Relaxed structures from a DFT study of gaseous Ti(NH3); name: amminetitanium

They can include metastable forms and fragments. An ion may have rearranged or come apart. Learned potentials proposed many of the starting structures.

The neutral form of Ti(NH3) (3 H, 1 N and 1 Ti atoms, triplet), relaxed in ωB97X-D3(BJ):
5
pbc="F F F"
Ti -0.831 0.536 -1.81
N 0.098 -0.063 0.214
H 0.184 -1.075 0.288
H 1.027 0.341 0.32
H -0.478 0.262 0.988

The cation of Ti(NH3) (3 H, 1 N and 1 Ti atoms, charge +1, quartet), relaxed in ωB97X-D3(BJ):
5
pbc="F F F"
Ti -0.86 0.55 -1.772
N 0.091 -0.058 0.187
H 0.213 -1.067 0.269
H 1.016 0.349 0.319
H -0.459 0.225 0.997
